Relaxed structures from a DFT study of Si at the coincidence interface of Ru(0001) with β-Si3N4(0001)

They can include metastable forms and reference structures, such as a clean host or a free molecule. Learned potentials proposed many of the starting structures, and made any amorphous part.

A slab (N96Ru149Si73), relaxed in r2SCAN with the first 67 atoms held:
318
Lattice="13.5215 0 0 -6.7608 11.71 0 0 0 35.77" pbc="T T F"
N 11.282 1.07 15.294
N 2.063 1.39 15.295
N 6.953 1.432 15.294
N 4.525 4.998 15.295
N 0.169 5.326 15.295
N 8.827 5.316 15.28
N -2.257 8.893 15.28
N 2.044 9.211 15.294
N 6.948 9.215 15.28
Si 5.221 1.648 15.429
Si -1.186 2.462 15.429
Si 9.543 3.704 15.356
Si -1.563 5.524 15.421
Si 5.563 6.399 15.421
Si 2.723 7.604 15.429
Si 5.194 9.401 15.356
Si -1.219 10.318 15.356
Si -4.003 11.5 15.421
N 4.496 0.027 15.486
N -2.228 3.9 15.486
N 4.488 7.787 15.486
N 9.013 0.001 16.692
Si 10.805 0.17 16.692
Si 7.971 1.469 16.692
N 8.974 2.833 16.679
N 2.252 3.904 16.69
Si 8.375 6.158 16.708
N -4.508 7.808 16.66
Si -2.761 8.08 16.708
Si 7.904 9.185 16.708
Si 1.502 10.075 16.692
N -0.181 10.261 16.679
N 4.724 10.329 16.679
Si 1.597 2.174 16.758
N -0.166 2.264 16.848
N 4.882 2.631 16.848
Si 4.079 4.202 16.758
Si 1.082 5.337 16.758
N 2.041 6.818 16.848
N -2.109 6.414 16.856
N 6.606 6.427 16.856
N -4.501 10.583 16.856
Ru -3.128 5.488 18.645
Ru 6.313 7.772 18.645
Ru -3.189 10.163 18.645
Ru 2.24 0.791 18.666
Ru -0.457 0.888 18.69
Ru 6.22 3.066 18.69
Ru 9.002 3.11 18.708
Ru 4.955 5.45 18.666
Ru 7.588 5.405 18.734
Ru -0.438 5.472 18.666
Ru -1.716 7.775 18.734
Ru 0.995 7.76 18.69
Ru -0.434 10.147 18.708
Ru -5.877 10.243 18.734
Ru 4.95 10.166 18.708
Ru 4.944 0.763 18.763
Ru 3.578 3.05 18.85
Ru -1.814 3.144 18.763
Ru 0.849 3.183 18.85
Ru 2.329 5.48 18.85
Ru -4.508 7.808 18.815
Ru 3.627 7.806 18.763
Ru 7.614 0.785 18.866
Ru 10.392 0.82 18.866
Ru 2.272 10.108 18.866
N 4.504 0.002 6.501
N -2.253 3.906 6.5
N 4.506 7.806 6.5
N 11.256 1.064 6.7
N 2.05 1.436 6.706
N 6.972 1.412 6.7
N 4.491 4.963 6.706
N 0.216 5.314 6.706
N 8.81 5.338 6.694
N -2.268 8.867 6.694
N 2.051 9.238 6.7
N 6.976 9.219 6.694
Si 2.808 0.046 6.945
Si 5.39 1.45 6.946
Si 12.079 2.415 6.946
Si 9.569 3.949 6.934
Si -1.367 5.352 6.945
Si 5.316 6.315 6.945
Si 2.81 7.849 6.946
Si 5.393 9.256 6.934
Si -1.444 10.219 6.934
Si 10.762 0.188 8.049
Si 7.978 1.423 8.049
Si 8.298 6.202 8.046
Si -2.76 7.992 8.046
Si 7.98 9.23 8.046
Si 1.539 10.103 8.049
N 9.013 0.001 8.078
Si 1.538 2.299 8.058
N 9.059 2.851 8.14
N 2.252 3.905 8.087
Si 4.001 4.089 8.058
Si 1.219 5.327 8.058
N -4.508 7.808 8.071
N 4.698 10.247 8.14
N -0.238 10.326 8.14
N 4.696 2.44 8.155
N -0.238 2.521 8.155
N -2.063 6.343 8.151
N 6.522 6.423 8.151
N 2.299 6.754 8.155
N -4.462 10.658 8.151
N 4.505 0.001 9.554
N 11.294 1.004 9.569
N 1.979 1.429 9.576
N 7.005 1.475 9.569
Si 5.248 1.623 9.623
Si -1.221 2.451 9.623
Si 9.491 3.737 9.607
N -2.255 3.905 9.553
N 4.533 4.905 9.576
N 8.74 5.333 9.563
N 0.245 5.38 9.576
Si -1.512 5.526 9.621
Si 5.539 6.354 9.621
Si 2.731 7.639 9.623
N 4.507 7.808 9.553
N -2.228 8.809 9.563
N 1.98 9.235 9.569
N 7.007 9.282 9.563
Si 5.249 9.43 9.606
Si -1.222 10.257 9.607
Si -4.031 11.544 9.621
N 9.013 0.001 11.02
Si 10.769 0.186 11.005
Si 7.976 1.429 11.005
Si 1.534 2.293 11.014
N -0.229 2.47 11.05
N 4.736 2.473 11.05
N 9.011 2.868 11.027
N 2.252 3.905 11.026
Si 4.007 4.088 11.014
Si 1.216 5.333 11.014
Si 8.294 6.198 10.999
N -2.023 6.376 11.047
N 6.531 6.372 11.047
N 2.25 6.771 11.05
N -4.508 7.808 11.005
Si -2.755 7.99 10.999
Si 7.979 9.236 10.999
Si 1.535 10.099 11.005
N -0.229 10.276 11.027
N 4.736 10.28 11.027
N -4.511 10.676 11.047
N 8.771 5.327 12.44
N -2.239 8.839 12.44
N 6.986 9.258 12.44
N 4.503 0.003 12.498
N 11.289 1.031 12.45
N 2.009 1.422 12.459
N 6.984 1.456 12.45
Si 5.223 1.619 12.501
Si -1.212 2.475 12.501
Si 9.512 3.72 12.467
N -2.252 3.906 12.498
N 4.524 4.935 12.459
N 0.224 5.357 12.459
Si -1.535 5.52 12.497
Si 5.546 6.377 12.497
Si 2.747 7.62 12.501
N 4.506 7.804 12.498
N 2.007 9.226 12.45
Si 5.224 9.419 12.467
Si -1.218 10.284 12.467
Si -4.014 11.527 12.497
N 9.013 0.001 13.917
Si 10.776 0.182 13.882
Si 7.976 1.437 13.882
Si 1.538 2.287 13.895
N -0.219 2.464 13.944
N 4.736 2.485 13.943
N 9.019 2.868 13.894
N 2.252 3.905 13.924
Si 4.011 4.094 13.895
Si 1.209 5.333 13.895
Si 8.296 6.196 13.873
N -2.031 6.381 13.94
N 6.539 6.376 13.94
N 2.241 6.765 13.943
N -4.508 7.808 13.896
Si -2.753 7.993 13.873
Si 7.975 9.235 13.873
Si 1.528 10.094 13.882
N -0.233 10.283 13.894
N 4.732 10.273 13.894
N -4.512 10.667 13.94
Ru 0.914 1.537 20.805
Ru 3.591 1.501 20.827
Ru 6.287 1.566 20.815
Ru 11.732 1.577 20.816
Ru -0.498 3.944 20.827
Ru 4.97 3.927 20.805
Ru 7.648 3.888 20.795
Ru 10.34 3.921 20.769
Ru 0.871 6.245 20.804
Ru 9.008 6.204 20.791
Ru 3.662 6.264 20.826
Ru -3.118 8.604 20.79
Ru -0.433 8.585 20.795
Ru 2.259 8.565 20.817
Ru 4.984 8.601 20.77
Ru 7.627 8.611 20.79
Ru -1.806 10.898 20.768
Ru 6.303 10.948 20.793
Ru 8.991 1.581 20.89
Ru 2.252 3.904 20.858
Ru -1.828 6.236 20.876
Ru 6.311 6.273 20.875
Ru -4.489 10.914 20.874
Ru 0.894 10.9 20.889
Ru 3.633 10.938 20.891
Ru 0.884 3.12 22.943
Ru 3.616 3.113 22.943
Ru -0.458 5.475 22.949
Ru 2.255 5.486 22.943
Ru 4.965 5.469 22.949
Ru 7.665 5.464 22.942
Ru 10.347 5.462 22.949
Ru -1.802 7.815 22.943
Ru -3.143 10.142 22.949
Ru 7.655 10.152 22.942
Ru 2.247 0.775 22.951
Ru 4.963 0.766 22.964
Ru 7.644 0.779 22.962
Ru 10.369 0.799 22.961
Ru 13.064 0.785 22.954
Ru 6.309 3.121 22.953
Ru 9.011 3.148 22.956
Ru 11.697 3.131 22.963
Ru -4.509 7.81 22.963
Ru 0.905 7.815 22.954
Ru 3.617 7.824 22.966
Ru 6.311 7.828 22.95
Ru -0.471 10.14 22.956
Ru 2.264 10.142 22.961
Ru 4.976 10.143 22.956
Ru 0.902 1.557 25.096
Ru 3.601 1.555 25.095
Ru 6.303 1.568 25.12
Ru 9.011 1.567 25.117
Ru 11.723 1.565 25.121
Ru -0.458 3.911 25.095
Ru 2.252 3.906 25.094
Ru 4.961 3.911 25.096
Ru 7.658 3.906 25.111
Ru 10.361 3.908 25.115
Ru -1.803 6.245 25.12
Ru 0.89 6.248 25.095
Ru 3.614 6.249 25.094
Ru 6.306 6.247 25.119
Ru 9.01 6.249 25.106
Ru -3.157 8.586 25.105
Ru -0.452 8.587 25.109
Ru 2.25 8.581 25.121
Ru 4.958 8.591 25.115
Ru 7.663 8.59 25.105
Ru -4.508 10.931 25.121
Ru -1.805 10.927 25.114
Ru 0.898 10.927 25.119
Ru 3.607 10.93 25.119
Ru 6.31 10.933 25.11
Ru 2.252 0.783 27.238
Ru 7.663 0.78 27.243
Ru 10.361 0.78 27.243
Ru 0.902 3.125 27.195
Ru 3.6 3.124 27.195
Ru 9.01 3.131 27.249
Ru -0.453 5.465 27.239
Ru 2.252 5.465 27.193
Ru 4.955 5.467 27.239
Ru 7.66 5.466 27.242
Ru 10.363 5.467 27.244
Ru -1.806 7.808 27.243
Ru 6.31 7.809 27.245
Ru -3.157 10.148 27.244
Ru -0.458 10.145 27.249
Ru 4.963 10.149 27.249
Ru 7.66 10.149 27.242
Ru 2.252 10.154 27.244
Ru -0.445 0.786 27.255
Ru 4.949 0.784 27.257
Ru -1.801 3.129 27.257
Ru 6.302 3.128 27.255
Ru -4.509 7.809 27.263
Ru 0.897 7.8 27.257
Ru 3.606 7.802 27.259
Ru 0.892 1.562 29.298
Ru 3.612 1.558 29.298
Ru 6.317 1.557 29.29
Ru 9.012 1.568 29.294
Ru 11.709 1.556 29.29
Ru -0.468 3.898 29.296
Si 2.251 3.902 29.25
Ru 4.967 3.897 29.296
Ru 7.612 3.906 29.294
Ru 10.411 3.907 29.294
Ru -1.803 6.247 29.305
Ru 6.307 6.246 29.305
Ru 9.011 6.249 29.293
Ru 0.905 6.253 29.296
Ru 3.6 6.254 29.297
Ru -0.432 8.546 29.293
Ru 4.937 8.546 29.294
Ru -3.159 8.588 29.292
Ru 2.251 8.599 29.29
Ru 7.663 8.588 29.291
Ru -4.51 10.93 29.304
Ru 0.897 10.927 29.293
Ru 3.606 10.927 29.294
Ru -1.831 10.969 29.294
Ru 6.333 10.971 29.294

A slab (N96Ru150Si73), relaxed in r2SCAN with the first 67 atoms held:
319
Lattice="13.5215 0 0 -6.7608 11.71 0 0 0 35.77" pbc="T T F"
N 11.282 1.07 15.294
N 2.063 1.39 15.295
N 6.953 1.432 15.294
N 4.525 4.998 15.295
N 0.169 5.326 15.295
N 8.827 5.316 15.28
N -2.257 8.893 15.28
N 2.044 9.211 15.294
N 6.948 9.215 15.28
Si 5.221 1.648 15.429
Si -1.186 2.462 15.429
Si 9.543 3.704 15.356
Si -1.563 5.524 15.421
Si 5.563 6.399 15.421
Si 2.723 7.604 15.429
Si 5.194 9.401 15.356
Si -1.219 10.318 15.356
Si -4.003 11.5 15.421
N 4.496 0.027 15.486
N -2.228 3.9 15.486
N 4.488 7.787 15.486
N 9.013 0.001 16.692
Si 10.805 0.17 16.692
Si 7.971 1.469 16.692
N 8.974 2.833 16.679
N 2.252 3.904 16.69
Si 8.375 6.158 16.708
N -4.508 7.808 16.66
Si -2.761 8.08 16.708
Si 7.904 9.185 16.708
Si 1.502 10.075 16.692
N -0.181 10.261 16.679
N 4.724 10.329 16.679
Si 1.597 2.174 16.758
N -0.166 2.264 16.848
N 4.882 2.631 16.848
Si 4.079 4.202 16.758
Si 1.082 5.337 16.758
N 2.041 6.818 16.848
N -2.109 6.414 16.856
N 6.606 6.427 16.856
N -4.501 10.583 16.856
Ru -3.128 5.488 18.645
Ru 6.313 7.772 18.645
Ru -3.189 10.163 18.645
Ru 2.24 0.791 18.666
Ru -0.457 0.888 18.69
Ru 6.22 3.066 18.69
Ru 9.002 3.11 18.708
Ru 4.955 5.45 18.666
Ru 7.588 5.405 18.734
Ru -0.438 5.472 18.666
Ru -1.716 7.775 18.734
Ru 0.995 7.76 18.69
Ru -0.434 10.147 18.708
Ru -5.877 10.243 18.734
Ru 4.95 10.166 18.708
Ru 4.944 0.763 18.763
Ru 3.578 3.05 18.85
Ru -1.814 3.144 18.763
Ru 0.849 3.183 18.85
Ru 2.329 5.48 18.85
Ru -4.508 7.808 18.815
Ru 3.627 7.806 18.763
Ru 7.614 0.785 18.866
Ru 10.392 0.82 18.866
Ru 2.272 10.108 18.866
Si -1.341 8.033 5.593
N -2.231 4.014 6.482
N 4.509 7.798 6.499
N -2.242 11.649 6.487
N 11.261 1.159 6.727
N 2.078 1.409 6.726
N 6.966 1.369 6.691
N 4.488 4.952 6.689
N 0.233 5.393 6.728
N 8.785 5.357 6.685
N 2.064 9.222 6.705
N 6.972 9.222 6.693
Si -1.229 10.179 6.693
Si -1.379 5.606 6.756
N -2.252 8.791 6.84
Si 5.382 1.401 6.936
Si 9.602 3.993 6.922
Si 5.308 6.303 6.938
Si 5.387 9.253 6.936
Si 2.844 0.022 6.964
Si -1.442 2.526 6.954
Si 2.818 7.831 6.959
Si 10.775 0.224 8.041
Si 7.987 1.43 8.03
Si 4.006 4.075 8.044
N 9.027 0.008 8.065
Si 1.545 2.292 8.059
N 4.705 2.425 8.136
N 9.057 2.875 8.115
N 2.261 3.896 8.081
Si 1.222 5.318 8.069
Si 8.261 6.18 8.05
N 8.954 7.798 8.104
Si 7.951 9.24 8.06
Si 1.555 10.104 8.051
N -0.227 10.27 8.11
N 4.702 10.264 8.13
N -0.222 2.554 8.158
N -2.078 6.37 8.178
N 6.5 6.415 8.152
N 2.316 6.743 8.173
Si -2.855 7.941 8.213
N -4.439 10.623 8.157
N 4.512 0.005 9.537
N 11.262 3.9 9.55
N 11.302 1.008 9.572
N 1.977 1.418 9.579
N 7.013 1.477 9.556
Si 5.256 1.624 9.611
Si -1.214 2.458 9.619
Si 9.489 3.733 9.596
N 4.535 4.898 9.569
N 8.727 5.327 9.563
N 0.247 5.373 9.58
Si -1.509 5.515 9.599
Si 5.528 6.354 9.623
Si 2.733 7.64 9.631
N 4.506 7.815 9.556
N -2.26 8.83 9.599
N 1.993 9.239 9.571
N 6.995 9.297 9.572
Si 5.238 9.442 9.606
Si -1.218 10.263 9.564
Si -4.021 11.538 9.623
N 9.012 0.003 11.015
Si 10.768 0.191 11.004
Si 7.976 1.43 10.998
Si 1.533 2.289 11.014
N 4.74 2.471 11.041
N 9.011 2.867 11.021
N 2.253 3.901 11.023
Si 4.007 4.084 11.008
Si 1.215 5.33 11.015
Si 8.288 6.194 11
N -2.02 6.372 11.042
N 6.526 6.374 11.045
N 9.012 7.805 11.012
Si -2.753 7.984 11.034
Si 7.977 9.238 11.004
Si 1.531 10.101 11.001
N -0.235 10.273 11.005
N 4.73 10.284 11.03
N -4.507 10.673 11.049
N -0.227 2.47 11.052
N 2.251 6.77 11.054
N 6.984 1.456 12.445
N 8.768 5.325 12.44
N 2.002 9.227 12.448
N 6.984 9.259 12.443
N 4.503 0.003 12.492
N 11.287 1.032 12.451
N 2.01 1.421 12.46
Si 5.224 1.619 12.495
Si -1.212 2.475 12.5
Si 9.513 3.718 12.463
N -2.252 3.905 12.497
N 4.524 4.934 12.455
N 0.225 5.355 12.46
Si -1.534 5.518 12.493
Si 5.542 6.377 12.497
Si 2.744 7.621 12.502
N 4.504 7.805 12.498
N -2.234 8.838 12.455
Si 5.221 9.421 12.467
Si -1.214 10.287 12.456
Si -4.012 11.527 12.498
N 9.013 0.001 13.916
Si 10.775 0.183 13.882
Si 7.975 1.437 13.879
Si 1.537 2.287 13.895
N -0.219 2.464 13.944
N 4.737 2.484 13.94
N 9.018 2.868 13.892
N 2.253 3.905 13.924
Si 4.011 4.093 13.893
Si 1.209 5.332 13.895
Si 8.295 6.194 13.872
N -2.031 6.379 13.939
N 6.538 6.376 13.939
N 2.24 6.765 13.945
N -4.508 7.807 13.897
Si -2.753 7.99 13.881
Si 7.976 9.235 13.874
Si 1.526 10.095 13.881
N -0.233 10.285 13.889
N 4.731 10.273 13.895
N -4.51 10.666 13.94
Ru 0.915 1.536 20.807
Ru 3.591 1.5 20.829
Ru 6.286 1.564 20.815
Ru 11.734 1.574 20.816
Ru -0.495 3.94 20.829
Ru 4.968 3.923 20.808
Ru 7.649 3.885 20.795
Ru 10.34 3.918 20.769
Ru 0.873 6.24 20.806
Ru 9.009 6.201 20.791
Ru 3.661 6.259 20.828
Ru -3.117 8.601 20.791
Ru -0.433 8.582 20.795
Ru 2.26 8.561 20.817
Ru 4.985 8.598 20.769
Ru 7.627 8.608 20.791
Ru -1.806 10.894 20.767
Ru 6.304 10.943 20.794
Ru 8.991 1.578 20.888
Ru 2.252 3.9 20.854
Ru -1.828 6.233 20.871
Ru 6.312 6.269 20.871
Ru -4.489 10.91 20.87
Ru 0.894 10.896 20.888
Ru 3.634 10.935 20.889
Ru 2.249 0.77 22.945
Ru 0.884 3.114 22.949
Ru 3.618 3.107 22.948
Ru -0.456 5.468 22.944
Ru 2.257 5.479 22.948
Ru 4.964 5.462 22.944
Ru 7.665 5.458 22.939
Ru 10.349 5.456 22.947
Ru -1.801 7.808 22.941
Ru 6.312 7.821 22.948
Ru -3.143 10.136 22.947
Ru 7.657 10.146 22.94
Ru 4.962 0.761 22.965
Ru 7.646 0.773 22.958
Ru 10.369 0.793 22.958
Ru 13.066 0.78 22.955
Ru 6.307 3.114 22.954
Ru 9.013 3.141 22.954
Ru 11.702 3.124 22.965
Ru 0.907 7.805 22.953
Ru 3.616 7.815 22.965
Ru 9.013 7.803 22.959
Ru -0.47 10.134 22.954
Ru 2.265 10.137 22.957
Ru 4.977 10.137 22.955
Ru 0.904 1.556 25.111
Ru 3.602 1.554 25.11
Ru 6.307 1.557 25.115
Ru 9.012 1.555 25.114
Ru 11.723 1.555 25.116
Ru -0.45 3.898 25.11
Ru 2.253 3.896 25.088
Ru 4.955 3.898 25.111
Ru 7.66 3.899 25.107
Ru 10.362 3.9 25.112
Ru -1.806 6.239 25.116
Ru 0.9 6.235 25.112
Ru 3.607 6.235 25.11
Ru 6.311 6.241 25.115
Ru 9.011 6.237 25.104
Ru -3.154 8.579 25.102
Ru -0.452 8.578 25.107
Ru 2.251 8.575 25.114
Ru 4.962 8.582 25.113
Ru 7.662 8.582 25.103
Ru -4.506 10.919 25.116
Ru -1.805 10.917 25.113
Ru 0.902 10.92 25.115
Ru 3.606 10.923 25.116
Ru 6.312 10.923 25.109
Ru 2.254 0.772 27.237
Ru 7.662 0.771 27.241
Ru 10.366 0.771 27.241
Ru 13.073 0.771 27.248
Ru 0.901 3.114 27.241
Ru 3.605 3.112 27.241
Ru 6.308 3.115 27.248
Ru 9.012 3.115 27.241
Ru -0.451 5.454 27.237
Ru 2.254 5.455 27.241
Ru 4.957 5.455 27.236
Ru 7.663 5.457 27.24
Ru 10.364 5.457 27.242
Ru -1.805 7.798 27.24
Ru 0.899 7.795 27.249
Ru 6.312 7.798 27.242
Ru -3.156 10.136 27.242
Ru -0.451 10.137 27.241
Ru 2.253 10.139 27.242
Ru 4.959 10.14 27.242
Ru 7.663 10.136 27.24
Ru 4.957 0.77 27.25
Ru 11.718 3.115 27.251
Ru 3.607 7.796 27.251
Ru 9.014 7.797 27.253
Ru 3.606 1.549 29.288
Ru 11.72 1.55 29.288
Ru 0.9 1.555 29.289
Ru 6.311 1.553 29.288
Ru 9.013 1.551 29.289
Ru -0.452 3.892 29.288
Ru 2.254 3.893 29.281
Ru 4.954 3.891 29.288
Ru 7.663 3.893 29.287
Ru 10.365 3.895 29.288
Ru -1.802 6.235 29.294
Ru 0.905 6.234 29.288
Ru 3.606 6.235 29.289
Ru 6.308 6.234 29.293
Ru 9.013 6.235 29.29
Ru -3.155 8.577 29.291
Ru -0.453 8.577 29.288
Ru 2.251 8.574 29.288
Ru 4.961 8.578 29.289
Ru 7.662 8.576 29.29
Ru -4.508 10.921 29.294
Ru -1.804 10.916 29.288
Ru 0.902 10.919 29.289
Ru 3.604 10.92 29.289
Ru 6.311 10.917 29.287
